Relaxed surfaces of Ni6SiGeSn2 (P-6m2)

Miller indices refer to the conventional cell with roughly a = 3.9 Å, c = 10.2 Å. A slab's termination, or an adsorbate's site, needn't be the most stable one. Unless it was free, the lattice is the bulk crystal's, which may come from another functional.

A (0001) slab (1 Ge, 6 Ni, 1 Si and 2 Sn atoms), relaxed in RPBE with the first 5 atoms held:
10
Lattice="3.9744 0 0 -1.9872 3.4419 0 0 0 23.4558" pbc="T T F"
Ni 0 0 9.722
Sn 1.987 1.147 11.077
Ni 0 0 12.45
Ni 1.987 1.147 13.696
Si 0 2.295 13.696
Ni 0 0 7.274
Ge 0 2.295 7.842
Ni 1.987 1.147 8.445
Ni 0 0 14.908
Sn 1.987 1.147 16.347

A (0001) slab (1 Ge, 6 Ni, 1 Si and 2 Sn atoms), relaxed in RPBE with the first 6 atoms held:
10
Lattice="3.9744 0 0 -1.9872 3.4419 0 0 0 23.4558" pbc="T T F"
Ni 0 0 6.024
Ge 0 2.295 6.592
Ni 1.987 1.147 7.195
Ni 0 0 8.472
Sn 1.987 1.147 9.827
Ni 0 0 11.2
Ni 1.987 1.147 12.438
Si 0 2.295 12.682
Ni 0 0 13.657
Sn 1.987 1.147 15.151

A (0001) slab (1 Ge, 6 Ni, 1 Si and 2 Sn atoms), relaxed in RPBE with the first 6 atoms held:
10
Lattice="3.9744 0 0 -1.9872 3.4419 0 0 0 23.4558" pbc="T T F"
Sn 1.987 1.147 5.858
Ni 0 0 7.298
Ni 1.987 1.147 8.51
Si 0 2.295 8.51
Ni 0 0 9.756
Sn 1.987 1.147 11.129
Ni 0 0 12.431
Ni 1.987 1.147 13.746
Ge 0 2.295 14.344
Ni 0 0 14.895

A (0001) slab with Cl added as an adsorbate (1 Cl, 3 Ge, 18 Ni, 3 Si and 6 Sn atoms), relaxed in RPBE with the first 18 atoms held:
31
Lattice="0 6.8839 0 -5.9616 3.4419 0 0 0 23.4558" pbc="T T F"
Sn -1.987 1.147 5.858
Sn -3.974 4.589 5.858
Sn 0 4.589 5.858
Ni 0 0 7.298
Ni -1.987 3.442 7.298
Ni -3.974 6.884 7.298
Ni -1.987 1.147 8.51
Si -3.974 2.295 8.51
Si 0 2.295 8.51
Ni -3.974 4.589 8.51
Ni 0 4.589 8.51
Si -1.987 5.737 8.51
Ni 0 0 9.756
Ni -1.987 3.442 9.756
Ni -3.974 6.884 9.756
Sn -1.987 1.147 11.129
Sn -3.974 4.589 11.129
Sn 0 4.589 11.129
Ni -3.974 6.944 12.413
Ni -2.015 3.41 12.501
Ni -5.933 10.294 12.501
Ge -3.974 9.154 13.642
Ni -3.974 4.731 13.678
Ni -1.885 1.101 13.778
Ni -0.102 4.543 13.778
Ge -0.057 2.316 14.53
Ge -1.93 5.758 14.53
Ni -3.974 6.985 14.83
Ni -5.667 3.396 15.028
Ni -2.282 3.396 15.028
Cl -3.974 3.265 16.672

A (0001) slab with Cl added as an adsorbate (1 Cl, 3 Ge, 18 Ni, 3 Si and 6 Sn atoms), relaxed in RPBE with the first 18 atoms held:
31
Lattice="0 6.8839 0 -5.9616 3.4419 0 0 0 23.4558" pbc="T T F"
Sn -1.987 1.147 5.858
Sn -3.974 4.589 5.858
Sn 0 4.589 5.858
Ni 0 0 7.298
Ni -1.987 3.442 7.298
Ni -3.974 6.884 7.298
Ni -1.987 1.147 8.51
Si -3.974 2.295 8.51
Si 0 2.295 8.51
Ni -3.974 4.589 8.51
Ni 0 4.589 8.51
Si -1.987 5.737 8.51
Ni 0 0 9.756
Ni -1.987 3.442 9.756
Ni -3.974 6.884 9.756
Sn -1.987 1.147 11.129
Sn -3.974 4.589 11.129
Sn 0 4.589 11.129
Ni 0 0.051 12.468
Ni -1.943 3.417 12.467
Ni -4.019 6.858 12.467
Ge 0 2.295 13.493
Ni -3.835 4.508 13.758
Ni 0 4.751 13.759
Ni -2.127 7.95 13.758
Ge -3.974 2.294 14.596
Ge -1.987 5.736 14.596
Ni 0 0.31 14.968
Ni -1.72 3.287 14.967
Ni -4.242 6.729 14.967
Cl 0 2.29 16.539

A (0001) slab with Cl added as an adsorbate (1 Cl, 3 Ge, 18 Ni, 3 Si and 6 Sn atoms), relaxed in RPBE with the first 18 atoms held:
31
Lattice="0 6.8839 0 -5.9616 3.4419 0 0 0 23.4558" pbc="T T F"
Sn -1.987 1.147 5.858
Sn -3.974 4.589 5.858
Sn 0 4.589 5.858
Ni 0 0 7.298
Ni -1.987 3.442 7.298
Ni -3.974 6.884 7.298
Ni -1.987 1.147 8.51
Si -3.974 2.295 8.51
Si 0 2.295 8.51
Ni -3.974 4.589 8.51
Ni 0 4.589 8.51
Si -1.987 5.737 8.51
Ni 0 0 9.756
Ni -1.987 3.442 9.756
Ni -3.974 6.884 9.756
Sn -1.987 1.147 11.129
Sn -3.974 4.589 11.129
Sn 0 4.589 11.129
Ni -1.992 3.438 12.444
Ni -3.973 6.89 12.444
Ni -5.956 3.439 12.556
Ni -1.992 1.15 13.718
Ni -3.954 4.608 13.715
Ni -0.006 4.563 13.715
Ge -4.001 2.31 14.206
Ge -5.959 5.698 14.281
Ge -1.953 5.754 14.281
Ni -1.992 3.437 14.863
Ni -3.972 6.891 14.863
Ni -5.944 3.432 15.094
Cl -5.883 3.396 17.23

A (0001) slab (3 Ge, 18 Ni, 3 Si and 6 Sn atoms), relaxed in RPBE with the first 18 atoms held:
30
Lattice="0 6.8839 0 -5.9616 3.4419 0 0 0 23.4558" pbc="T T F"
Sn -1.987 1.147 5.858
Sn -3.974 4.589 5.858
Sn 0 4.589 5.858
Ni 0 0 7.298
Ni -1.987 3.442 7.298
Ni -3.974 6.884 7.298
Ni -1.987 1.147 8.51
Si -3.974 2.295 8.51
Si 0 2.295 8.51
Ni -3.974 4.589 8.51
Ni 0 4.589 8.51
Si -1.987 5.737 8.51
Ni 0 0 9.756
Ni -1.987 3.442 9.756
Ni -3.974 6.884 9.756
Sn -1.987 1.147 11.129
Sn -3.974 4.589 11.129
Sn 0 4.589 11.129
Ni -5.931 3.424 12.432
Ni -2.018 3.424 12.432
Ni -3.974 6.919 12.43
Ni -1.943 1.122 13.751
Ni -3.974 4.64 13.75
Ni -0.044 4.564 13.751
Ge -3.974 2.295 14.125
Ge 0 2.294 14.489
Ge -1.987 5.736 14.489
Ni -5.926 3.421 14.883
Ni -2.023 3.421 14.883
Ni -3.974 6.925 14.881

A (0001) slab with OH added as an adsorbate (3 Ge, 1 H, 18 Ni, 1 O, 3 Si and 6 Sn atoms), relaxed in RPBE with the first 18 atoms held:
32
Lattice="0 6.8839 0 -5.9616 3.4419 0 0 0 23.4558" pbc="T T F"
Sn -1.987 1.147 5.858
Sn -3.974 4.589 5.858
Sn 0 4.589 5.858
Ni 0 0 7.298
Ni -1.987 3.442 7.298
Ni -3.974 6.884 7.298
Ni -1.987 1.147 8.51
Si -3.974 2.295 8.51
Si 0 2.295 8.51
Ni -3.974 4.589 8.51
Ni 0 4.589 8.51
Si -1.987 5.737 8.51
Ni 0 0 9.756
Ni -1.987 3.442 9.756
Ni -3.974 6.884 9.756
Sn -1.987 1.147 11.129
Sn -3.974 4.589 11.129
Sn 0 4.589 11.129
Ni 0 0.066 12.394
Ni -1.961 3.407 12.514
Ni -4 6.849 12.514
Ge 0 2.25 13.594
Ni 0 4.753 13.662
Ni -3.861 4.548 13.798
Ni -2.1 7.99 13.798
Ge -3.898 2.331 14.582
Ge -2.064 5.773 14.582
Ni 0 0.09 14.811
Ni -1.604 3.408 15.05
Ni -4.357 6.85 15.05
O 0 3.31 16.323
H 0 4.104 16.885

A (0001) slab with OH added as an adsorbate (3 Ge, 1 H, 18 Ni, 1 O, 3 Si and 6 Sn atoms), relaxed in RPBE with the first 18 atoms held:
32
Lattice="0 6.8839 0 -5.9616 3.4419 0 0 0 23.4558" pbc="T T F"
Sn -1.987 1.147 5.858
Sn -3.974 4.589 5.858
Sn 0 4.589 5.858
Ni 0 0 7.298
Ni -1.987 3.442 7.298
Ni -3.974 6.884 7.298
Ni -1.987 1.147 8.51
Si -3.974 2.295 8.51
Si 0 2.295 8.51
Ni -3.974 4.589 8.51
Ni 0 4.589 8.51
Si -1.987 5.737 8.51
Ni 0 0 9.756
Ni -1.987 3.442 9.756
Ni -3.974 6.884 9.756
Sn -1.987 1.147 11.129
Sn -3.974 4.589 11.129
Sn 0 4.589 11.129
Ni -1.988 3.446 12.429
Ni -3.967 6.883 12.429
Ni -0.002 6.878 12.563
Ni -2.002 1.166 13.721
Ni -3.968 4.598 13.722
Ni -5.958 8.005 13.721
Ge -1.954 5.758 14.217
Ge -4.01 9.198 14.248
Ge -0.002 2.254 14.288
Ni -1.993 3.447 14.849
Ni -3.968 6.885 14.849
Ni -0.02 6.883 15.122
O -5.917 10.249 16.94
H -0.65 0.467 17.352
